Relaxed point defects in GaZn2O2N (P63mc)

Each is one defect in a periodic cell, named by the atoms that it adds and removes. Nearby atoms may have rearranged, and its site needn't be the most stable one. Unless it was free, the lattice is the bulk crystal's, which may come from another functional.

N in place of one Zn atom (Ga18N19O36Zn35, charge +2, atomic moments summing to 0.9 μB), loosely relaxed in r2SCAN+rVV10:
108
Lattice="9.5914 0 0 4.7957 8.3064 0 0 0 15.6509" pbc="T T T"
Ga 3.193 1.846 0.025
Ga 6.394 1.846 0.025
Ga 9.59 1.847 0.018
Ga 4.793 4.617 0.014
Ga 7.992 4.614 0.026
Ga 11.185 4.616 0.026
Ga 6.392 7.387 0.025
Ga 9.588 7.386 0.029
Ga 12.785 7.387 0.026
O 9.595 1.84 1.946
O 4.798 4.61 1.944
O 3.195 1.834 1.956
O 6.403 1.835 1.956
O 8.005 4.605 1.959
O 11.183 4.605 1.96
O 6.399 7.386 1.957
O 9.594 7.377 1.961
O 12.789 7.386 1.959
Zn 3.202 3.685 2.634
Zn 6.396 3.686 2.635
Zn 4.799 6.454 2.636
Zn 1.58 0.93 2.68
Zn 4.8 0.918 2.655
Zn 8.019 0.931 2.679
Zn 9.595 3.657 2.682
Zn 7.994 6.452 2.654
Zn 11.195 6.453 2.654
O 1.692 0.868 4.589
O 4.795 0.923 4.595
O 7.897 0.863 4.589
O 3.209 3.697 4.574
O 6.384 3.697 4.575
O 9.594 3.791 4.598
O 4.796 6.446 4.575
O 7.991 6.456 4.596
O 11.194 6.454 4.597
Zn 3.198 1.863 5.268
Zn 6.393 1.863 5.267
Zn 4.796 4.615 5.296
Zn 7.975 4.606 5.269
Zn 11.212 4.604 5.273
Zn 6.379 7.375 5.268
Zn 9.591 7.384 5.277
Zn 12.807 7.372 5.272
N 9.586 1.859 5.659
N 9.575 1.878 6.843
N 3.214 1.87 7.285
N 6.379 1.871 7.284
N 4.798 4.611 7.302
N 7.967 4.616 7.283
N 11.219 4.617 7.284
N 6.381 7.357 7.284
N 9.592 7.382 7.293
N 12.803 7.357 7.284
Ga 4.798 0.914 7.822
Ga 3.215 3.702 7.846
Ga 6.381 3.702 7.846
Ga 4.796 6.438 7.845
Ga 8 6.463 7.822
Ga 11.185 6.463 7.822
Ga 1.831 0.787 7.873
Ga 7.766 0.791 7.865
Ga 9.593 3.946 7.861
O 1.572 0.939 9.716
O 4.792 0.93 9.749
O 8.016 0.938 9.712
O 9.591 3.666 9.71
O 7.989 6.465 9.749
O 11.186 6.466 9.749
O 3.19 3.697 9.763
O 6.397 3.694 9.764
O 4.791 6.469 9.764
Zn 3.205 1.863 10.501
Zn 6.381 1.859 10.501
Zn 9.587 1.851 10.512
Zn 4.793 4.62 10.499
Zn 7.98 4.627 10.5
Zn 11.197 4.629 10.501
Zn 6.388 7.371 10.502
Zn 9.587 7.391 10.497
Zn 12.784 7.373 10.502
O 3.195 1.841 12.409
O 6.398 1.84 12.408
O 9.592 1.844 12.409
O 4.796 4.612 12.415
O 7.998 4.611 12.408
O 11.185 4.613 12.408
O 6.396 7.384 12.409
O 9.591 7.382 12.412
O 12.786 7.385 12.41
Zn 1.601 0.919 13.163
Zn 4.795 0.919 13.163
Zn 7.991 0.92 13.163
Zn 3.194 3.691 13.16
Zn 6.395 3.689 13.159
Zn 9.591 3.693 13.163
Zn 4.794 6.46 13.16
Zn 7.994 6.459 13.163
Zn 11.186 6.46 13.164
N 1.598 0.922 15.142
N 4.796 0.923 15.147
N 7.993 0.922 15.143
N 3.194 3.69 15.145
N 6.395 3.69 15.144
N 9.591 3.69 15.143
N 4.794 6.463 15.144
N 7.992 6.459 15.148
N 11.189 6.46 15.148

N in place of one Zn atom (Ga18N19O36Zn35, charge -2, atomic moments summing to 0.8 μB), loosely relaxed in r2SCAN+rVV10:
108
Lattice="9.5914 0 0 4.7957 8.3064 0 0 0 15.6509" pbc="T T T"
Ga 9.607 7.407 0.006
O 3.215 1.85 1.927
O 6.415 1.851 1.915
O 9.606 1.859 1.893
O 4.812 4.633 1.926
O 8 4.63 1.926
O 11.21 4.631 1.919
O 6.405 7.398 1.918
O 9.603 7.393 1.939
O 12.812 7.406 1.909
Zn 1.61 0.936 2.634
Zn 8.018 0.939 2.638
Zn 3.216 3.7 2.631
Zn 6.404 3.698 2.636
Zn 9.608 3.705 2.619
Zn 4.812 6.476 2.648
Zn 8.002 6.476 2.647
Zn 11.214 6.479 2.631
Zn 4.816 0.933 2.653
O 3.199 3.666 4.547
O 9.578 3.678 4.535
O 11.183 6.444 4.544
O 1.602 0.908 4.55
O 4.798 0.892 4.569
O 7.989 0.903 4.55
O 6.37 3.674 4.55
O 4.791 6.442 4.565
O 7.988 6.456 4.562
Zn 3.2 1.828 5.334
Zn 6.392 1.832 5.325
Zn 9.59 1.834 5.315
Zn 4.776 4.598 5.342
Zn 7.972 4.604 5.3
Zn 11.187 4.597 5.302
Zn 6.387 7.376 5.337
Zn 12.772 7.365 5.33
Zn 9.595 7.353 5.352
N 3.207 1.791 7.299
N 6.391 1.805 7.286
N 9.585 1.805 7.269
N 4.77 4.565 7.32
N 7.952 4.581 7.259
N 11.184 4.552 7.255
N 6.379 7.348 7.302
N 9.589 7.316 7.326
N 12.773 7.321 7.286
Ga 6.379 3.644 7.843
Ga 9.563 3.653 7.831
Ga 4.781 6.422 7.842
Ga 1.582 0.899 7.883
Ga 4.809 0.865 7.86
Ga 8.001 0.872 7.865
Ga 3.163 3.634 7.858
Ga 7.97 6.411 7.87
Ga 11.191 6.37 7.911
O 9.488 3.912 9.633
O 7.879 0.781 9.694
O 1.687 0.887 9.734
O 4.842 0.848 9.779
O 3.166 3.592 9.79
O 6.33 3.663 9.776
O 11.205 6.346 9.791
O 4.792 6.412 9.771
O 7.927 6.449 9.795
Zn 9.628 7.252 10.428
Zn 12.748 7.338 10.441
Zn 3.237 1.71 10.487
Zn 6.492 1.805 10.465
Zn 4.712 4.579 10.467
Zn 7.947 4.557 10.491
Zn 6.329 7.443 10.464
Zn 11.005 3.835 10.716
O 8.868 2.057 11.825
N 10.183 2.303 12.04
O 3.293 1.895 12.429
O 6.307 1.882 12.413
O 4.845 4.663 12.408
O 7.997 4.699 12.444
O 9.599 7.401 12.395
O 12.833 7.423 12.406
O 6.398 7.458 12.424
O 11.315 4.741 12.476
Zn 4.796 0.91 13.141
Zn 7.904 0.933 13.087
Zn 1.617 1.018 13.081
Zn 3.263 3.728 13.131
Zn 6.424 3.708 13.103
Zn 4.822 6.498 13.106
Zn 7.985 6.539 13.111
Zn 11.225 6.55 13.106
Zn 9.657 3.934 13.161
N 4.814 0.942 15.147
N 1.621 0.954 15.107
N 8.017 0.964 15.081
N 3.224 3.719 15.142
N 6.411 3.721 15.123
N 9.607 3.744 15.134
N 4.815 6.49 15.12
N 8.009 6.497 15.128
N 11.209 6.506 15.131
Ga 3.218 1.872 15.639
Ga 6.411 1.877 15.628
Ga 9.619 1.886 15.602
Ga 4.818 4.647 15.641
Ga 7.996 4.654 15.641
Ga 11.224 4.657 15.633
Ga 6.41 7.418 15.628
Ga 12.815 7.421 15.621

N in place of one Ga atom (Ga17N19O36Zn36, charge +2), loosely relaxed in r2SCAN+rVV10:
108
Lattice="9.5914 0 0 4.7957 8.3064 0 0 0 15.6509" pbc="T T T"
Ga 3.175 1.921 0.042
Ga 6.413 1.921 0.04
Ga 4.793 4.615 0.024
Ga 7.934 4.565 0.042
Ga 11.237 4.567 0.041
Ga 6.317 7.366 0.042
Ga 12.853 7.358 0.042
Ga 9.583 7.386 0.054
O 3.182 1.824 1.918
O 6.418 1.822 1.916
O 4.798 4.606 1.936
O 8.015 4.599 1.919
O 11.175 4.601 1.92
O 6.396 7.398 1.92
O 12.786 7.395 1.92
O 9.598 1.84 2.046
O 9.592 7.377 1.958
Zn 1.55 0.944 2.701
Zn 4.801 0.916 2.678
Zn 8.055 0.943 2.696
Zn 9.596 3.622 2.698
Zn 3.192 3.676 2.684
Zn 6.405 3.675 2.683
Zn 4.797 6.46 2.684
Zn 7.993 6.452 2.677
Zn 11.191 6.451 2.679
O 1.609 0.916 4.624
O 4.795 0.927 4.59
O 7.981 0.916 4.62
O 3.196 3.692 4.591
O 6.392 3.691 4.59
O 9.59 3.705 4.622
O 4.793 6.458 4.591
O 7.988 6.459 4.589
O 11.189 6.46 4.591
Zn 3.199 1.847 5.347
Zn 6.39 1.846 5.345
Zn 9.589 1.847 5.342
Zn 4.793 4.615 5.343
Zn 7.99 4.62 5.345
Zn 11.189 4.62 5.345
Zn 6.393 7.381 5.345
Zn 9.588 7.386 5.341
Zn 12.783 7.382 5.345
N 3.2 1.845 7.339
N 6.392 1.845 7.338
N 9.592 1.842 7.349
N 4.797 4.612 7.34
N 7.992 4.615 7.337
N 11.192 4.615 7.338
N 6.396 7.376 7.337
N 9.59 7.383 7.338
N 12.788 7.376 7.338
Ga 1.605 0.915 7.839
Ga 7.987 0.915 7.839
Ga 3.195 3.69 7.847
Ga 6.397 3.69 7.847
Ga 9.591 3.696 7.839
Ga 4.796 6.461 7.847
Ga 4.796 0.923 7.852
Ga 7.992 6.459 7.851
Ga 11.188 6.46 7.851
O 1.612 0.915 9.796
O 4.791 0.925 9.806
O 7.973 0.913 9.798
O 3.183 3.687 9.802
O 6.402 3.686 9.802
O 9.589 3.714 9.796
O 4.792 6.472 9.802
O 7.988 6.462 9.806
O 11.185 6.462 9.806
Zn 9.588 1.849 10.363
Zn 4.792 4.615 10.432
Zn 3.199 1.846 10.483
Zn 6.383 1.846 10.48
Zn 7.988 4.624 10.481
Zn 11.188 4.624 10.481
Zn 6.394 7.381 10.481
Zn 9.586 7.386 10.48
Zn 12.779 7.378 10.48
O 9.587 1.843 12.334
O 4.793 4.609 12.38
O 9.587 7.383 12.428
O 3.187 1.834 12.453
O 6.399 1.833 12.452
O 8.003 4.612 12.451
O 11.176 4.613 12.452
O 6.394 7.392 12.451
O 12.781 7.388 12.452
Zn 1.564 0.938 13.013
Zn 8.02 0.934 13
Zn 9.589 3.654 13.01
Zn 4.793 0.905 13.148
Zn 3.215 3.701 13.099
Zn 6.374 3.7 13.097
Zn 4.795 6.429 13.099
Zn 8.001 6.466 13.144
Zn 11.172 6.466 13.144
N 1.201 1.155 15.144
N 8.391 1.166 15.148
N 9.586 3.23 15.143
N 3.207 3.706 15.095
N 6.376 3.703 15.091
N 4.789 6.442 15.094
N 7.98 6.462 15.149
N 11.186 6.463 15.148
N 4.793 0.93 15.152
N 9.588 1.846 15.271

N in place of one Ga atom (Ga17N19O36Zn36, charge -2), loosely relaxed in r2SCAN+rVV10:
108
Lattice="9.5914 0 0 4.7957 8.3064 0 0 0 15.6509" pbc="T T T"
Ga 4.787 4.511 0.023
Ga 6.323 7.294 0.039
Ga 12.838 7.303 0.03
Ga 9.584 7.44 0.011
N 9.567 1.215 0.143
O 3.157 1.811 1.898
O 6.451 1.817 1.905
O 7.975 4.656 1.947
O 4.794 4.556 1.967
O 11.209 4.659 1.951
O 6.377 7.349 1.96
O 9.591 7.398 1.954
O 12.803 7.361 1.956
Zn 4.806 0.96 2.594
Zn 3.158 3.65 2.633
Zn 6.432 3.657 2.636
Zn 9.592 3.751 2.618
Zn 1.596 0.883 2.67
Zn 8.03 0.898 2.664
Zn 4.79 6.407 2.667
Zn 8.002 6.475 2.669
Zn 11.185 6.48 2.668
O 9.613 1.892 2.808
O 4.8 0.938 4.537
O 7.904 0.868 4.65
O 3.197 3.689 4.574
O 6.392 3.695 4.576
O 9.588 3.849 4.636
O 4.795 6.442 4.595
O 7.991 6.482 4.595
O 11.195 6.483 4.595
O 1.696 0.861 4.655
Zn 9.596 1.883 5.067
Zn 3.225 1.847 5.323
Zn 6.374 1.851 5.321
Zn 4.792 4.6 5.318
Zn 7.97 4.646 5.33
Zn 11.209 4.644 5.325
Zn 6.387 7.363 5.342
Zn 9.592 7.411 5.298
Zn 12.796 7.371 5.34
N 9.596 1.853 7.198
N 3.209 1.852 7.315
N 6.387 1.851 7.314
N 4.799 4.613 7.315
N 7.982 4.625 7.324
N 11.207 4.624 7.319
N 6.393 7.371 7.331
N 9.594 7.388 7.302
N 12.795 7.373 7.33
Ga 1.587 0.932 7.773
Ga 4.797 0.924 7.844
Ga 8.011 0.934 7.771
Ga 3.201 3.691 7.843
Ga 6.395 3.691 7.844
Ga 9.594 3.685 7.768
Ga 7.997 6.467 7.845
Ga 11.19 6.466 7.843
Ga 4.798 6.456 7.851
O 1.591 0.929 9.718
O 7.997 0.931 9.717
O 9.589 3.717 9.709
O 4.796 0.93 9.772
O 3.195 3.69 9.772
O 6.39 3.692 9.774
O 4.795 6.455 9.784
O 7.993 6.48 9.775
O 11.188 6.479 9.774
Zn 9.591 1.872 10.413
Zn 3.177 1.836 10.49
Zn 6.41 1.839 10.492
Zn 4.791 4.607 10.498
Zn 7.999 4.619 10.465
Zn 11.179 4.619 10.465
Zn 6.39 7.411 10.487
Zn 9.591 7.398 10.501
Zn 12.791 7.411 10.484
O 9.592 1.918 12.321
O 3.159 1.821 12.421
O 6.423 1.823 12.425
O 4.786 4.586 12.42
O 7.97 4.651 12.38
O 11.196 4.652 12.38
O 6.368 7.397 12.413
O 9.587 7.393 12.423
O 12.805 7.399 12.41
Zn 3.159 3.68 13.145
Zn 6.415 3.684 13.144
Zn 4.789 0.944 13.16
Zn 1.501 0.952 13.167
Zn 8.087 0.955 13.152
Zn 9.585 3.713 13.184
Zn 4.792 6.434 13.152
Zn 7.978 6.476 13.152
Zn 11.198 6.477 13.153
N 3.149 3.699 15.139
N 6.428 3.701 15.137
N 9.585 3.881 15.081
N 4.784 6.339 15.144
N 11.197 6.548 15.145
N 7.967 6.551 15.145
N 1.168 0.81 15.175
N 8.367 0.838 15.154
N 4.794 0.987 15.156
Ga 3.026 1.847 15.607
Ga 6.547 1.854 15.617
Ga 8.027 4.655 15.644
Ga 11.145 4.653 15.649

N in place of one Ga atom (Ga17N19O36Zn36, charge +1, atomic moments summing to 0.8 μB), loosely relaxed in r2SCAN+rVV10:
108
Lattice="9.5914 0 0 4.7957 8.3064 0 0 0 15.6509" pbc="T T T"
Ga 3.139 1.904 0.033
Ga 6.443 1.904 0.035
Ga 7.968 4.546 0.035
Ga 4.791 4.617 0.023
Ga 11.206 4.551 0.035
Ga 6.318 7.403 0.033
Ga 9.584 7.39 0.038
Ga 12.851 7.403 0.034
O 3.184 1.829 1.925
O 6.411 1.827 1.926
O 4.798 4.608 1.943
O 8.009 4.6 1.928
O 11.177 4.603 1.93
O 6.397 7.395 1.927
O 12.787 7.394 1.929
O 9.592 7.377 1.953
O 9.593 1.84 2.14
Zn 1.564 0.937 2.7
Zn 4.797 0.918 2.663
Zn 8.033 0.937 2.703
Zn 9.595 3.643 2.702
Zn 3.191 3.678 2.676
Zn 6.404 3.677 2.676
Zn 4.798 6.463 2.675
Zn 7.992 6.451 2.665
Zn 11.194 6.452 2.666
O 1.617 0.909 4.634
O 4.792 0.923 4.583
O 7.97 0.91 4.636
O 3.196 3.691 4.591
O 6.389 3.69 4.592
O 9.589 3.714 4.636
O 4.792 6.456 4.591
O 7.987 6.457 4.585
O 11.188 6.458 4.587
Zn 3.202 1.846 5.341
Zn 6.381 1.844 5.342
Zn 9.589 1.845 5.318
Zn 4.792 4.614 5.339
Zn 7.984 4.621 5.342
Zn 11.192 4.622 5.342
Zn 6.393 7.375 5.341
Zn 9.586 7.383 5.33
Zn 12.781 7.375 5.342
N 3.203 1.846 7.332
N 6.39 1.846 7.333
N 9.592 1.839 7.332
N 4.795 4.611 7.334
N 7.991 4.614 7.333
N 11.194 4.615 7.333
N 6.395 7.374 7.332
N 9.591 7.382 7.329
N 12.789 7.373 7.333
Ga 1.605 0.916 7.829
Ga 4.796 0.922 7.849
Ga 7.987 0.915 7.829
Ga 3.195 3.689 7.847
Ga 6.396 3.691 7.846
Ga 9.593 3.692 7.83
Ga 4.796 6.459 7.846
Ga 7.994 6.459 7.849
Ga 11.188 6.459 7.849
O 1.612 0.913 9.776
O 4.792 0.923 9.797
O 7.973 0.914 9.776
O 3.187 3.688 9.795
O 6.399 3.688 9.795
O 9.588 3.713 9.776
O 4.793 6.469 9.795
O 7.99 6.462 9.796
O 11.186 6.462 9.797
Zn 9.588 1.848 10.374
Zn 3.194 1.843 10.485
Zn 6.389 1.843 10.485
Zn 4.793 4.615 10.453
Zn 7.992 4.62 10.485
Zn 11.184 4.619 10.484
Zn 6.394 7.386 10.485
Zn 9.587 7.385 10.488
Zn 12.782 7.386 10.485
O 9.592 1.842 12.311
O 3.188 1.831 12.439
O 6.403 1.829 12.439
O 4.796 4.61 12.394
O 8.007 4.611 12.438
O 11.175 4.612 12.437
O 6.399 7.393 12.438
O 9.59 7.382 12.428
O 12.782 7.393 12.438
Zn 1.554 0.943 13.072
Zn 4.796 0.913 13.149
Zn 8.038 0.943 13.07
Zn 9.592 3.638 13.069
Zn 3.205 3.694 13.108
Zn 6.387 3.692 13.107
Zn 4.795 6.445 13.108
Zn 7.998 6.46 13.148
Zn 11.184 6.462 13.146
N 1.238 1.134 15.115
N 8.346 1.14 15.112
N 9.583 3.279 15.11
N 3.201 3.704 15.104
N 6.379 3.702 15.103
N 4.788 6.451 15.105
N 11.189 6.463 15.15
N 4.79 0.938 15.154
N 7.979 6.46 15.152
N 9.587 1.848 15.345

N in place of one Ga atom (Ga17N19O36Zn36, charge -1, atomic moments summing to 0.8 μB), loosely relaxed in r2SCAN+rVV10:
108
Lattice="9.5914 0 0 4.7957 8.3064 0 0 0 15.6509" pbc="T T T"
Ga 3.058 1.841 0.008
Ga 6.528 1.845 0.005
Ga 4.79 4.515 0.018
Ga 6.328 7.33 0.018
Ga 12.837 7.335 0.016
Ga 9.585 7.415 0.004
N 9.581 1.27 0.093
O 3.161 1.807 1.918
O 6.448 1.81 1.916
O 7.968 4.652 1.943
O 11.217 4.656 1.945
O 6.37 7.365 1.94
O 9.591 7.385 1.942
O 12.815 7.374 1.939
O 4.793 4.547 1.957
Zn 4.807 0.935 2.611
Zn 1.591 0.883 2.694
Zn 8.038 0.901 2.678
Zn 3.158 3.654 2.661
Zn 6.431 3.657 2.659
Zn 9.593 3.774 2.653
Zn 4.794 6.408 2.662
Zn 7.988 6.476 2.665
Zn 11.2 6.482 2.665
O 9.615 1.907 2.78
O 4.798 0.937 4.545
O 3.194 3.688 4.591
O 6.386 3.691 4.589
O 4.792 6.438 4.588
O 7.986 6.485 4.589
O 11.194 6.487 4.589
O 1.689 0.866 4.666
O 7.906 0.874 4.653
O 9.586 3.853 4.653
Zn 9.594 1.89 5.071
Zn 3.222 1.845 5.338
Zn 6.372 1.847 5.335
Zn 4.788 4.602 5.332
Zn 7.962 4.654 5.339
Zn 11.208 4.655 5.338
Zn 6.379 7.363 5.343
Zn 9.589 7.407 5.305
Zn 12.797 7.372 5.339
N 9.593 1.853 7.213
N 3.209 1.848 7.331
N 6.385 1.848 7.328
N 4.796 4.61 7.327
N 7.977 4.625 7.332
N 11.205 4.625 7.331
N 6.39 7.372 7.334
N 9.592 7.391 7.311
N 12.795 7.375 7.33
Ga 1.585 0.932 7.776
Ga 8.009 0.934 7.775
Ga 9.591 3.686 7.767
Ga 7.994 6.469 7.845
Ga 11.19 6.469 7.843
Ga 4.797 0.924 7.858
Ga 3.198 3.689 7.85
Ga 6.392 3.688 7.851
Ga 4.795 6.455 7.851
O 1.596 0.924 9.731
O 7.99 0.926 9.731
O 9.588 3.722 9.712
O 4.793 0.933 9.8
O 3.196 3.681 9.787
O 6.386 3.683 9.788
O 4.793 6.45 9.788
O 7.994 6.481 9.778
O 11.185 6.481 9.776
Zn 9.589 1.878 10.377
Zn 3.172 1.834 10.497
Zn 6.413 1.836 10.497
Zn 4.789 4.608 10.497
Zn 7.995 4.622 10.453
Zn 11.179 4.622 10.452
Zn 6.388 7.4 10.475
Zn 9.589 7.391 10.499
Zn 12.79 7.401 10.472
O 9.591 1.926 12.293
O 3.157 1.815 12.44
O 6.426 1.816 12.439
O 4.789 4.575 12.424
O 7.971 4.642 12.373
O 11.202 4.643 12.372
O 6.37 7.384 12.405
O 9.589 7.395 12.424
O 12.807 7.385 12.401
Zn 1.489 0.939 13.109
Zn 8.098 0.941 13.101
Zn 3.159 3.687 13.142
Zn 6.421 3.688 13.139
Zn 4.793 6.425 13.149
Zn 7.985 6.465 13.145
Zn 11.195 6.465 13.148
Zn 4.792 0.93 13.167
Zn 9.588 3.714 13.175
N 1.218 0.875 15.103
N 8.351 0.891 15.093
N 3.152 3.67 15.136
N 6.428 3.673 15.134
N 9.586 3.877 15.071
N 4.785 6.351 15.143
N 7.957 6.544 15.135
N 11.211 6.542 15.137
N 4.792 0.971 15.16
Ga 8.027 4.648 15.645
Ga 11.146 4.645 15.649

Zn in place of one O atom (Ga18N18O35Zn37, charge +2), relaxed in r2SCAN+rVV10:
108
Lattice="9.5914 0 0 4.7957 8.3064 0 0 0 15.6509" pbc="T T T"
Ga 9.595 1.847 0.024
Ga 4.797 4.616 0.028
Ga 9.591 7.386 0.031
Ga 3.208 1.861 0.055
Ga 6.379 1.861 0.067
Ga 7.972 4.623 0.072
Ga 11.212 4.622 0.074
Ga 6.388 7.368 0.057
Ga 12.794 7.365 0.071
O 9.596 1.841 1.944
O 4.8 4.608 1.949
O 9.596 7.379 1.947
O 3.2 1.84 1.968
O 6.398 1.839 1.977
O 7.998 4.611 1.981
O 11.193 4.609 1.982
O 6.397 7.38 1.969
O 12.792 7.38 1.98
Zn 1.597 0.921 2.68
Zn 4.797 0.906 2.672
Zn 8.005 0.923 2.685
Zn 3.213 3.689 2.674
Zn 6.39 3.69 2.675
Zn 9.595 3.675 2.685
Zn 4.801 6.442 2.673
Zn 8.006 6.464 2.672
Zn 11.185 6.461 2.675
O 1.592 0.928 4.612
O 4.799 0.911 4.589
O 8.006 0.928 4.616
O 3.208 3.697 4.591
O 6.388 3.697 4.593
O 9.594 3.679 4.616
O 4.797 6.449 4.59
O 8.005 6.466 4.589
O 11.182 6.466 4.592
Zn 9.595 1.845 5.337
Zn 3.215 1.855 5.289
Zn 6.381 1.855 5.292
Zn 4.797 4.615 5.336
Zn 7.981 4.625 5.292
Zn 11.207 4.625 5.293
Zn 6.396 7.365 5.288
Zn 9.592 7.385 5.333
Zn 12.791 7.366 5.292
N 3.225 1.851 7.286
N 6.386 1.851 7.291
N 4.802 4.608 7.326
N 7.985 4.616 7.291
N 11.216 4.62 7.291
N 6.402 7.352 7.285
N 9.596 7.378 7.324
N 12.795 7.352 7.29
N 9.601 1.838 7.416
Ga 1.679 0.873 7.734
Ga 7.933 0.874 7.742
Ga 9.601 3.764 7.743
Ga 4.804 0.916 7.827
Ga 3.208 3.688 7.826
Ga 6.397 3.69 7.825
Ga 4.803 6.45 7.826
Ga 8.001 6.453 7.827
Ga 11.192 6.456 7.829
O 1.671 0.881 9.722
O 7.94 0.889 9.733
Zn 9.608 1.837 9.668
O 9.595 3.755 9.738
O 4.799 0.92 9.77
O 3.196 3.693 9.77
O 6.398 3.692 9.771
O 4.796 6.464 9.77
O 7.999 6.463 9.77
O 11.186 6.466 9.77
Zn 6.381 1.855 10.45
Zn 3.215 1.856 10.451
Zn 4.797 4.616 10.47
Zn 7.98 4.627 10.452
Zn 11.206 4.63 10.456
Zn 6.397 7.365 10.455
Zn 9.591 7.386 10.475
Zn 12.787 7.367 10.458
Zn 9.543 1.892 12.093
O 6.394 1.849 12.397
O 3.204 1.854 12.396
O 4.803 4.609 12.407
O 7.991 4.615 12.398
O 11.207 4.62 12.398
O 6.391 7.37 12.397
O 9.592 7.384 12.422
O 12.794 7.367 12.399
Zn 4.792 0.928 13.159
Zn 3.216 3.703 13.168
Zn 6.388 3.697 13.17
Zn 4.796 6.437 13.169
Zn 7.988 6.465 13.162
Zn 11.193 6.463 13.166
Zn 7.705 0.744 13.29
Zn 1.849 0.776 13.255
Zn 9.603 4.056 13.301
N 4.795 0.928 15.144
N 7.99 6.46 15.146
N 1.607 0.919 15.166
N 7.984 0.918 15.186
N 3.196 3.695 15.151
N 6.397 3.692 15.153
N 9.592 3.707 15.191
N 4.793 6.463 15.152
N 11.192 6.46 15.151

Zn in place of one O atom (Ga18N18O35Zn37, charge +4), loosely relaxed in r2SCAN+rVV10:
108
Lattice="9.5914 0 0 4.7957 8.3064 0 0 0 15.6509" pbc="T T T"
Ga 9.589 1.874 0.046
Ga 9.589 7.415 0.029
Ga 3.214 1.891 0.092
Ga 6.372 1.892 0.092
Ga 4.793 4.626 0.068
Ga 7.971 4.641 0.064
Ga 11.208 4.642 0.065
Ga 6.384 7.387 0.092
Ga 12.797 7.388 0.092
O 9.594 7.394 1.938
O 3.19 1.844 1.989
O 6.405 1.844 1.989
O 9.594 1.85 1.957
O 4.798 4.622 1.974
O 7.998 4.626 1.967
O 11.19 4.626 1.968
O 6.393 7.397 1.99
O 12.795 7.398 1.99
Zn 1.589 0.933 2.724
Zn 4.798 0.922 2.684
Zn 8.009 0.934 2.725
Zn 3.203 3.698 2.679
Zn 6.395 3.698 2.679
Zn 9.594 3.693 2.68
Zn 4.799 6.457 2.701
Zn 8.007 6.475 2.672
Zn 11.184 6.475 2.673
O 4.792 0.928 4.605
O 3.206 3.673 4.599
O 6.377 3.672 4.599
O 9.588 3.678 4.613
O 4.792 6.444 4.626
O 7.986 6.467 4.593
O 11.189 6.467 4.593
O 1.585 0.919 4.66
O 8.001 0.92 4.66
Zn 3.206 1.846 5.322
Zn 6.377 1.845 5.321
Zn 9.589 1.855 5.326
Zn 4.791 4.596 5.326
Zn 7.964 4.616 5.255
Zn 11.21 4.617 5.256
Zn 6.388 7.359 5.313
Zn 9.587 7.39 5.284
Zn 12.786 7.36 5.311
N 3.198 1.821 7.346
N 6.394 1.819 7.344
N 4.796 4.574 7.331
N 7.966 4.6 7.253
N 11.22 4.602 7.255
N 6.393 7.334 7.345
N 12.79 7.333 7.343
N 9.592 7.372 7.279
N 9.592 1.839 7.45
Ga 1.643 0.855 7.739
Ga 7.947 0.854 7.74
Ga 9.594 3.795 7.685
Ga 4.795 0.889 7.826
Ga 3.194 3.673 7.82
Ga 6.398 3.672 7.818
Ga 4.795 6.405 7.813
Ga 8.022 6.427 7.763
Ga 11.16 6.428 7.764
Zn 9.585 2 9.595
O 9.593 3.844 9.705
O 8.1 6.385 9.717
O 11.083 6.388 9.718
O 4.79 0.905 9.776
O 3.179 3.659 9.769
O 6.408 3.661 9.767
O 4.792 6.431 9.802
O 1.512 0.831 9.936
O 8.063 0.836 9.922
Zn 6.529 7.166 10.303
Zn 12.651 7.18 10.302
Zn 3.191 1.823 10.44
Zn 6.387 1.825 10.439
Zn 4.793 4.542 10.462
Zn 7.971 4.577 10.476
Zn 11.21 4.583 10.478
Zn 9.59 7.391 10.486
Zn 9.601 0.249 11.405
O 6.274 7.51 12.316
O 12.93 7.524 12.313
O 3.189 1.888 12.379
O 6.402 1.888 12.378
O 4.798 4.624 12.394
O 7.982 4.656 12.406
O 11.212 4.663 12.407
O 9.597 7.425 12.423
Zn 4.797 0.988 13.167
Zn 3.218 3.716 13.185
Zn 6.384 3.716 13.184
Zn 4.808 6.363 13.243
Zn 8.012 6.487 13.168
Zn 11.185 6.492 13.169
Zn 1.965 0.82 13.348
Zn 7.629 0.824 13.346
Zn 9.599 4.053 13.269
N 4.792 0.958 15.141
N 7.978 6.492 15.129
N 11.2 6.493 15.13
N 1.602 0.942 15.195
N 7.984 0.943 15.196
N 3.196 3.716 15.154
N 6.39 3.717 15.153
N 9.59 3.719 15.153
N 4.794 6.478 15.174
